Relaxed structures: Im-3m Li(110) on Fm-3m LaSb(100)

15 cells of Li(110) on 6 of LaSb(100), with [1-1-5] along [011]; the film is strained by +3.1% and −2.8% in the plane and −0.7% along its normal. The learned potential PET-MAD placed the film on the substrate, for up to three pairs of terminations. DFT then relaxed up to 6 Å on each side of the interface, with the rest of the substrate held and the rest of the film rigid, and the same atoms of each slab alone.

The interface (La24Li75Sb24), relaxed in r2SCAN+rVV10:
123
Lattice="-9.2471 0 0 -4.6235 -13.8706 0 0 0 35.84" pbc="T T F"
Sb -9.251 -13.856 6.928
Sb -4.627 -13.856 6.928
Sb -9.251 -9.233 6.928
Sb -4.627 -9.233 6.928
Sb -9.251 -4.609 6.928
Sb -4.627 -4.609 6.928
La -11.559 -11.541 7.089
La -6.935 -11.541 7.089
La -6.935 -6.918 7.089
La -2.312 -6.918 7.089
La -6.935 -2.294 7.089
La -2.312 -2.294 7.089
La -9.242 -13.858 10.216
La -4.619 -13.858 10.216
Sb -11.563 -11.548 10.246
Sb -6.94 -11.548 10.246
La -9.242 -9.234 10.216
La -4.619 -9.234 10.216
Sb -6.94 -6.924 10.246
Sb -2.316 -6.924 10.246
La -9.242 -4.611 10.216
La -4.619 -4.611 10.216
Sb -6.94 -2.301 10.246
Sb -2.316 -2.301 10.246
Sb -9.24 -9.237 13.419
Sb -4.622 -9.236 13.445
Sb -9.236 -4.613 13.448
Sb -4.616 -4.615 13.416
Sb -13.864 -13.862 13.546
Sb -9.24 -13.861 13.465
La -11.56 -11.556 13.491
La -6.923 -11.561 13.489
La -11.551 -6.926 13.468
La -6.929 -6.925 13.468
La -6.933 -2.291 13.49
La -2.297 -2.293 13.495
La -9.229 -9.212 16.49
La -4.628 -9.25 16.54
La -4.611 -4.651 16.483
La -9.219 -4.598 16.545
La -9.239 -13.854 16.576
La -13.852 -13.863 16.734
Sb -11.52 -11.489 16.883
Sb -2.337 -2.356 16.908
Sb -6.959 -11.522 17.049
Sb -6.924 -6.924 16.982
Sb -11.542 -6.928 17.079
Sb -6.872 -2.338 17.055
Li -11.636 -9.067 19.086
Li -2.201 -4.803 19.087
Li -4.748 -2.777 19.145
Li -8.961 -11.041 19.194
Li -6.893 -8.605 19.249
Li -9.435 -6.998 19.154
Li -4.377 -6.856 19.151
Li -6.911 -5.199 19.228
Li -7.376 -13.289 19.339
Li -5.342 -11.162 19.378
Li -8.465 -2.683 19.38
Li -6.424 -0.618 19.374
Li -11.72 -11.837 19.521
Li -2.019 -2.038 19.545
Li -13.823 -13.847 20.291
Li -4.644 -8.875 21.516
Li -9.156 -4.913 21.502
Li -9.7 -12.533 21.709
Li -10.389 -9.659 21.69
Li -3.338 -4.123 21.718
Li -4.06 -1.268 21.704
Li -7.222 -10.528 21.798
Li -8.141 -7.681 21.832
Li -11.511 -6.907 21.763
Li -5.593 -6.07 21.811
Li -6.543 -3.246 21.781
Li -12.995 -11.537 21.988
Li -0.749 -2.232 22.009
Li -6.406 -13.247 22.065
Li -7.363 -0.519 22.081
Li -13.811 -13.806 24.276
Li -7.955 -12.882 24.276
Li -11.345 -11.957 24.276
Li -5.489 -11.032 24.276
Li -8.879 -10.108 24.276
Li -12.27 -9.183 24.276
Li -6.414 -8.258 24.276
Li -9.804 -7.333 24.276
Li -3.948 -6.409 24.276
Li -7.338 -5.484 24.276
Li -10.729 -4.559 24.276
Li -4.872 -3.635 24.276
Li -8.263 -2.71 24.276
Li -2.406 -1.785 24.276
Li -5.797 -0.861 24.276
Li -6.263 -13.355 26.678
Li -9.654 -12.43 26.678
Li -13.044 -11.505 26.678
Li -7.188 -10.581 26.678
Li -10.578 -9.656 26.678
Li -4.722 -8.731 26.678
Li -8.113 -7.806 26.678
Li -11.503 -6.882 26.678
Li -5.647 -5.957 26.678
Li -9.037 -5.032 26.678
Li -3.181 -4.108 26.678
Li -6.571 -3.183 26.678
Li -9.962 -2.258 26.678
Li -4.105 -1.333 26.678
Li -7.496 -0.409 26.678
Li -13.82 -13.809 29.025
Li -7.963 -12.884 29.025
Li -11.354 -11.96 29.025
Li -5.498 -11.035 29.025
Li -8.888 -10.11 29.025
Li -12.279 -9.185 29.025
Li -6.422 -8.261 29.025
Li -9.813 -7.336 29.025
Li -3.956 -6.411 29.025
Li -7.347 -5.487 29.025
Li -10.738 -4.562 29.025
Li -4.881 -3.637 29.025
Li -8.272 -2.712 29.025
Li -2.415 -1.788 29.025
Li -5.806 -0.863 29.025

The strained slab of Im-3m Li(110) alone (Li75), relaxed in r2SCAN+rVV10:
75
Lattice="-9.2471 0 0 -4.6235 -13.8706 0 0 0 23.04" pbc="T T F"
Li -13.805 -13.79 6.773
Li -7.948 -12.865 6.773
Li -11.339 -11.941 6.773
Li -5.482 -11.016 6.773
Li -8.873 -10.091 6.773
Li -12.264 -9.166 6.773
Li -6.407 -8.242 6.773
Li -9.798 -7.317 6.773
Li -3.941 -6.392 6.773
Li -7.332 -5.468 6.773
Li -10.722 -4.543 6.773
Li -4.866 -3.618 6.773
Li -8.257 -2.694 6.773
Li -2.4 -1.769 6.773
Li -5.791 -0.844 6.773
Li -6.247 -13.333 9.119
Li -9.638 -12.409 9.119
Li -13.029 -11.484 9.119
Li -7.172 -10.559 9.119
Li -10.563 -9.634 9.119
Li -4.706 -8.71 9.119
Li -8.097 -7.785 9.119
Li -11.487 -6.86 9.119
Li -5.631 -5.936 9.119
Li -9.021 -5.011 9.119
Li -3.165 -4.086 9.119
Li -6.556 -3.161 9.119
Li -9.946 -2.237 9.119
Li -4.09 -1.312 9.119
Li -7.48 -0.387 9.119
Li -13.796 -13.789 11.517
Li -7.939 -12.864 11.517
Li -11.33 -11.939 11.517
Li -5.473 -11.015 11.517
Li -8.864 -10.09 11.517
Li -12.255 -9.165 11.517
Li -6.398 -8.241 11.517
Li -9.789 -7.316 11.517
Li -3.932 -6.391 11.517
Li -7.323 -5.466 11.517
Li -10.713 -4.542 11.517
Li -4.857 -3.617 11.517
Li -8.248 -2.692 11.517
Li -2.391 -1.768 11.517
Li -5.782 -0.843 11.517
Li -6.247 -13.337 13.919
Li -9.638 -12.412 13.919
Li -13.029 -11.488 13.919
Li -7.172 -10.563 13.919
Li -10.563 -9.638 13.919
Li -4.706 -8.714 13.919
Li -8.097 -7.789 13.919
Li -11.488 -6.864 13.919
Li -5.631 -5.939 13.919
Li -9.022 -5.015 13.919
Li -3.165 -4.09 13.919
Li -6.556 -3.165 13.919
Li -9.946 -2.241 13.919
Li -4.09 -1.316 13.919
Li -7.481 -0.391 13.919
Li -13.804 -13.791 16.266
Li -7.948 -12.867 16.266
Li -11.339 -11.942 16.266
Li -5.482 -11.017 16.266
Li -8.873 -10.093 16.266
Li -12.263 -9.168 16.266
Li -6.407 -8.243 16.266
Li -9.797 -7.318 16.266
Li -3.941 -6.394 16.266
Li -7.332 -5.469 16.266
Li -10.722 -4.544 16.266
Li -4.866 -3.62 16.266
Li -8.256 -2.695 16.266
Li -2.4 -1.77 16.266
Li -5.79 -0.845 16.266
